Relaxed surfaces of IrNi2 (Immm)

Miller indices refer to the conventional cell with roughly a = 2.6 Å, b = 3.6 Å, c = 7.7 Å. A slab's termination, or an adsorbate's site, needn't be the most stable one. Unless it was free, the lattice is the bulk crystal's, which may come from another functional.

A (001) slab (4 Ir and 8 Ni atoms, net moment 9.5 μB), relaxed in r2SCAN:
12
Lattice="2.6051 0 0 0 3.6204 0 0 0 28.3168" pbc="T T F"
Ni 0 0 7.28
Ir 1.303 1.81 8.409
Ni 0 0 9.734
Ni 1.303 1.81 10.975
Ir 0 0 12.248
Ni 1.303 1.81 13.52
Ni 0 0 14.797
Ir 1.303 1.81 16.069
Ni 0 0 17.342
Ni 1.303 1.81 18.583
Ir 0 0 19.908
Ni 1.303 1.81 21.037

A (110) slab (5 Ir and 10 Ni atoms, net moment 12.6 μB), relaxed in r2SCAN:
15
Lattice="4.4202 0 0 -2.1698 3.851 0 0 0 22.7784" pbc="T T F"
Ni 2.242 1.295 7.198
Ni 0.028 2.589 7.198
Ir 2.247 3.846 7.203
Ni 2.962 0.042 9.286
Ir 0.77 1.317 9.256
Ni -1.418 2.601 9.286
Ni 1.506 0.062 11.389
Ni -0.686 1.342 11.389
Ir 1.535 2.627 11.389
Ir 0.051 0.087 13.522
Ni 2.278 1.362 13.492
Ni 0.068 2.654 13.492
Ni 2.999 0.109 15.581
Ir 0.823 1.409 15.575
Ni -1.377 2.666 15.581

A (013) slab (5 Ir and 10 Ni atoms, net moment 12.3 μB), relaxed in r2SCAN:
15
Lattice="2.6051 0 0 1.3026 6.6375 0 0 0 22.6494" pbc="T T F"
Ni 2.605 1.492 7.196
Ni 1.303 3.725 7.201
Ir 2.605 5.912 7.197
Ni 2.605 0.041 9.246
Ir 1.303 2.256 9.234
Ni 2.605 4.468 9.239
Ni 1.303 0.785 11.323
Ni 2.605 3 11.326
Ir 1.303 5.211 11.325
Ir 2.605 1.528 13.415
Ni 1.303 3.744 13.404
Ni 2.605 5.955 13.411
Ni 2.605 0.06 15.449
Ni 1.303 2.293 15.453
Ir 2.605 4.51 15.452

A (011) slab (4 Ir and 8 Ni atoms, net moment 9.3 μB), relaxed in r2SCAN:
12
Lattice="2.6051 0 0 1.3026 4.2239 0 0 0 26.3125" pbc="T T F"
Ni 2.605 3.855 7.352
Ir 2.605 1.552 8.205
Ni 1.303 3.46 9.387
Ni 1.303 1.182 10.402
Ir 2.605 3.107 11.532
Ni 2.605 0.809 12.59
Ni 1.303 2.725 13.722
Ir 1.303 0.427 14.78
Ni 2.605 2.352 15.91
Ni 2.605 0.075 16.925
Ir 1.303 1.982 18.107
Ni 2.605 3.903 18.96

A (015) slab (8 Ir and 16 Ni atoms, net moment 19.5 μB), relaxed in r2SCAN:
24
Lattice="2.6051 0 0 1.3026 9.8228 0 0 0 25.1073" pbc="T T F"
Ni 1.303 8.73 7.294
Ir 2.605 6.62 7.695
Ni 1.303 4.508 8.147
Ni 2.605 2.362 8.592
Ir 1.303 0.226 8.98
Ni 1.303 7.844 9.519
Ni 2.605 5.674 10
Ir 1.303 3.51 10.445
Ni 2.605 1.353 10.912
Ni 2.605 9.021 11.355
Ir 1.303 6.86 11.862
Ni 2.605 4.695 12.318
Ni 1.303 2.533 12.789
Ir 2.605 0.368 13.245
Ni 2.605 8.029 13.752
Ni 1.303 5.875 14.195
Ir 2.605 3.718 14.662
Ni 1.303 1.554 15.108
Ni 1.303 9.207 15.588
Ir 2.605 7.002 16.127
Ni 1.303 4.866 16.515
Ni 2.605 2.72 16.96
Ir 1.303 0.608 17.413
Ni 1.303 8.32 17.813
